Relaxed surfaces of Nb3Te5Bi2 (I-43m)

Miller indices refer to the conventional cell with roughly a = 9.9 Å. A slab's termination, or an adsorbate's site, needn't be the most stable one. Unless it was free, the lattice is the bulk crystal's, which may come from another functional.

A (110) slab (8 Bi, 12 Nb and 20 Te atoms), relaxed in r2SCAN+rVV10 with the first 17 atoms held:
40
Lattice="8.6244 0 0 -2.8748 8.1312 0 0 0 28.8636" pbc="T T F"
Bi 2.965 0 12.671
Te 5.924 0 12.671
Bi -0.988 2.796 12.671
Nb 1.99 2.814 12.671
Nb 3.76 5.317 12.671
Te -1.975 5.585 12.671
Te 4.312 3.049 14.432
Te 1.437 5.082 14.432
Te 0.9 1.273 14.876
Nb 6.635 1.407 15.108
Nb -0.885 6.724 15.108
Bi 4.761 6.733 15.092
Te 4.312 0 16.192
Te -1.437 4.066 16.192
Bi 1.886 2.668 17.292
Nb 4.865 2.659 17.276
Nb 0.885 5.473 17.276
Te 6.855 1.28 7.31
Te 3.711 5.319 7.625
Bi 1.859 2.743 7.753
Nb 4.785 2.705 8.27
Nb 0.986 5.374 8.44
Te -1.466 4.275 9.017
Te 1.245 8.084 9.022
Bi 4.731 6.783 10.112
Nb 6.542 1.481 10.201
Te 0.87 1.319 10.272
Nb -0.882 6.746 10.301
Te 4.28 3.056 10.968
Te 1.427 5.076 11.051
Te 3.747 5.301 17.484
Te 7.123 1.042 17.954
Te -1.393 7.064 17.956
Nb 0.833 1.179 19.528
Nb 4.918 6.955 19.535
Te 3.69 1.478 19.809
Te 0.164 3.97 19.807
Bi 5.736 4.109 19.822
Bi 1.963 6.778 19.824
Te 0.002 0.004 21.806

A (100) slab (12 Bi, 18 Nb and 30 Te atoms), relaxed in r2SCAN+rVV10:
60
Lattice="9.9586 0 0 0 9.9586 0 0 0 29.7179" pbc="T T F"
Te 4.979 0 7.505
Bi 8.22 1.602 8.018
Bi 1.739 8.356 8.018
Te 1.528 1.521 8.23
Te 8.43 8.437 8.23
Nb 4.979 4.979 8.981
Te 2.221 5.003 9.328
Te 7.738 4.956 9.328
Te 4.998 2.419 9.787
Te 4.96 7.54 9.787
Nb 3.433 0.018 9.943
Nb 9.954 3.379 9.89
Nb 0.005 6.579 9.89
Nb 6.525 9.94 9.943
Te 8.398 1.544 11.443
Te 1.56 8.414 11.443
Nb 4.979 4.979 11.475
Bi 1.711 1.718 11.575
Bi 8.247 8.24 11.575
Te 0 4.979 12.305
Te 4.979 0 12.386
Bi 6.731 3.261 13.132
Bi 3.227 6.698 13.132
Nb 0 0 13.333
Te 3.382 3.417 13.304
Te 6.576 6.542 13.304
Te 2.493 0 14.859
Te 7.466 0 14.859
Nb 4.979 1.542 14.859
Te 0 2.497 14.859
Nb 1.507 4.979 14.859
Nb 8.452 4.979 14.859
Te 0 7.461 14.859
Nb 4.979 8.417 14.859
Nb 0 0 16.385
Te 6.576 3.417 16.414
Te 3.382 6.542 16.414
Bi 3.227 3.261 16.585
Bi 6.731 6.698 16.585
Te 4.979 0 17.332
Te 0 4.979 17.413
Bi 8.247 1.718 18.143
Bi 1.711 8.24 18.143
Nb 4.979 4.979 18.243
Te 1.56 1.544 18.275
Te 8.398 8.414 18.275
Nb 6.525 0.018 19.775
Nb 0.005 3.379 19.828
Nb 9.954 6.579 19.828
Nb 3.433 9.94 19.775
Te 4.96 2.419 19.931
Te 4.998 7.54 19.931
Te 2.221 4.956 20.39
Te 7.738 5.003 20.39
Nb 4.979 4.979 20.737
Te 8.43 1.521 21.488
Te 1.528 8.437 21.488
Bi 1.739 1.602 21.7
Bi 8.22 8.356 21.7
Te 4.979 0 22.213

A (110) slab (8 Bi, 12 Nb and 20 Te atoms), relaxed in r2SCAN+rVV10 with the first 17 atoms held:
40
Lattice="8.6244 0 0 -2.8748 8.1312 0 0 0 28.4193" pbc="T T F"
Nb 0.885 1.252 12.227
Te 3.775 1.52 12.227
Te 0.174 4.066 12.227
Bi 5.84 4.066 12.227
Bi 1.886 6.861 12.227
Nb 4.865 6.88 12.227
Te 7.187 1.016 13.987
Te -1.437 7.115 13.987
Te 3.775 5.339 14.432
Bi 1.886 2.668 14.648
Nb 4.865 2.659 14.664
Nb 0.885 5.473 14.664
Te 4.312 0 15.748
Te -1.437 4.066 15.748
Nb 6.635 1.407 16.832
Nb -0.885 6.724 16.832
Bi 4.761 6.733 16.848
Te 0.859 1.215 7.186
Bi 4.81 6.803 7.367
Nb 6.72 1.297 7.979
Nb -1.017 6.768 7.979
Te 7.159 4.051 8.447
Te 1.433 8.1 8.447
Bi 1.901 2.689 9.635
Nb 4.963 2.615 9.823
Te 3.764 5.323 9.817
Nb 0.812 5.551 9.823
Te 7.195 0.991 10.585
Te -1.464 7.114 10.585
Te 0.884 1.25 17.063
Te 4.318 3.015 17.479
Te 1.403 5.076 17.479
Nb 2.003 2.833 19.147
Nb 3.74 5.29 19.114
Te 6.581 5.582 19.333
Te 3.069 8.065 19.333
Bi 7.653 2.702 19.418
Bi -0.003 8.116 19.418
Te 4.036 3.278 21.087
Te 1.745 4.898 21.087

A (211) slab (12 Bi, 18 Nb and 30 Te atoms), relaxed in r2SCAN+rVV10 with the first 20 atoms held:
60
Lattice="8.6244 0 0 0 14.0836 0 0 0 25.9604" pbc="T T F"
Te 4.312 3.521 11.456
Bi 2.965 7.042 11.456
Te 5.924 7.042 11.456
Te 4.312 10.563 11.456
Te 7.187 1.76 12.472
Te 7.187 12.323 12.472
Nb 0.885 0 12.707
Te 0.9 4.837 12.729
Te 0.9 9.247 12.729
Nb 6.635 4.605 12.863
Nb 6.635 9.479 12.863
Te 3.775 0 12.975
Bi 1.886 2.421 14.123
Nb 4.865 2.437 14.114
Nb 4.865 11.647 14.114
Bi 1.886 11.663 14.123
Nb 1.99 7.042 14.27
Bi 7.636 7.042 14.251
Te 4.312 5.281 14.505
Te 4.312 8.802 14.505
Bi 0.478 0 7.397
Te 3.427 0 7.353
Te 1.66 3.269 7.411
Te 1.66 10.815 7.411
Te 4.337 5.215 8.42
Te 4.337 8.869 8.42
Te 6.639 2.116 8.47
Te 6.639 11.967 8.47
Nb 6.485 7.042 8.771
Nb 3.831 2.413 8.913
Te 0.706 7.042 8.869
Nb 3.831 11.67 8.913
Bi 7.624 4.526 9.928
Bi 7.624 9.558 9.928
Nb 2.009 4.557 10.029
Nb 2.009 9.526 10.029
Bi 4.843 0 10.228
Nb 7.798 0 10.151
Te 1.465 1.748 10.493
Te 1.465 12.336 10.493
Te 7.183 3.457 15.414
Te 7.183 10.627 15.414
Te 0.192 0 15.527
Bi 5.837 0 15.496
Nb 3.797 7.042 16.698
Te 1.456 5.234 16.768
Te 1.456 8.85 16.768
Nb 0.886 2.416 16.881
Nb 0.886 11.667 16.881
Te 3.81 2.32 16.991
Te 3.81 11.763 16.991
Te 6.706 7.042 17.08
Nb 7.631 4.469 17.863
Nb 7.631 9.614 17.863
Nb 5.075 0 18.193
Bi 4.823 4.849 18.362
Bi 4.823 9.235 18.362
Bi 2.052 0 18.456
Te 7.277 1.866 18.611
Te 7.277 12.218 18.611

A (321) slab (16 Bi, 24 Nb and 40 Te atoms), relaxed in r2SCAN+rVV10 with the first 33 atoms held:
80
Lattice="8.6244 0 0 -2.8748 21.5131 0 0 0 27.0865" pbc="T T F"
Te 6.65 12.774 11.208
Te 1.437 1.921 11.712
Te 7.187 7.299 11.712
Nb -0.885 10.166 11.866
Bi 4.761 10.18 11.878
Te 3.775 17.571 11.88
Nb 0.885 17.317 11.968
Te 6.65 0.388 12.713
Bi 4.761 14.935 12.793
Nb -0.885 14.952 12.787
Nb 3.76 0.591 12.889
Te 4.312 3.457 13.043
Te 1.437 8.836 13.043
Nb 6.635 5.142 13.606
Te 4.312 6.915 13.708
Bi 0.09 12.293 13.708
Te 3.049 12.293 13.708
Te -1.437 17.671 13.708
Bi 1.886 19.448 13.792
Nb 4.865 19.445 13.81
Te 0.9 5.091 13.87
Te 1.437 15.751 14.373
Te -1.437 21.129 14.373
Nb 1.99 2.483 14.527
Bi 7.636 2.497 14.539
Te 6.65 9.888 14.541
Nb 3.76 9.634 14.629
Nb 1.99 7.269 15.448
Te 6.65 14.218 15.375
Bi 7.636 7.251 15.455
Nb 3.76 14.42 15.55
Te 4.312 1.152 15.704
Te 4.312 17.287 15.704
Te 0.835 15.572 7.226
Te 7.332 2.948 7.744
Te -1.562 18.698 7.657
Nb -1.902 15.958 7.956
Bi 6.022 5.668 8.248
Te 4.061 11.716 8.311
Bi -1.031 13.263 8.288
Te 1.394 0.882 8.375
Te 0.381 6.29 8.371
Nb 0.649 20.49 8.458
Te 3.525 20.467 8.479
Nb 1.934 13.342 8.691
Te 4.288 15.117 8.895
Bi 1.833 17.815 9.039
Te 3.671 3.816 9.09
Nb 4.865 17.87 9.259
Nb 0.881 3.536 9.429
Te 3.768 8.045 9.912
Bi 4.713 1.196 10.03
Nb 7.72 1.213 10.111
Te 1.237 10.991 10.248
Nb 0.956 8.189 10.382
Te -1.453 16.561 10.521
Nb 3.68 12.874 10.936
Bi 5.772 20.032 11.017
Te 7.208 3.841 11.134
Nb 4.909 5.59 11.098
Te 1.404 14.608 11.104
Te 0.134 19.968 11.098
Bi 1.986 5.6 11.195
Nb -1.915 18.982 16.217
Nb -0.722 11.781 16.344
Te 1.394 9.939 16.357
Te 5.961 4.516 16.52
Bi 2.864 4.622 16.531
Te 4.368 20.642 16.454
Te 0.965 18.861 16.582
Bi 4.92 11.733 16.656
Te 4.261 8.068 16.92
Nb 1.924 16.253 16.948
Nb 6.604 1.811 17.141
Te 1.526 13.55 17.137
Te 0.861 2.118 17.302
Bi -0.923 16.473 17.368
Nb 1.994 21.175 17.854
Bi -0.916 20.935 18.236
Te 5.78 1.379 19.695
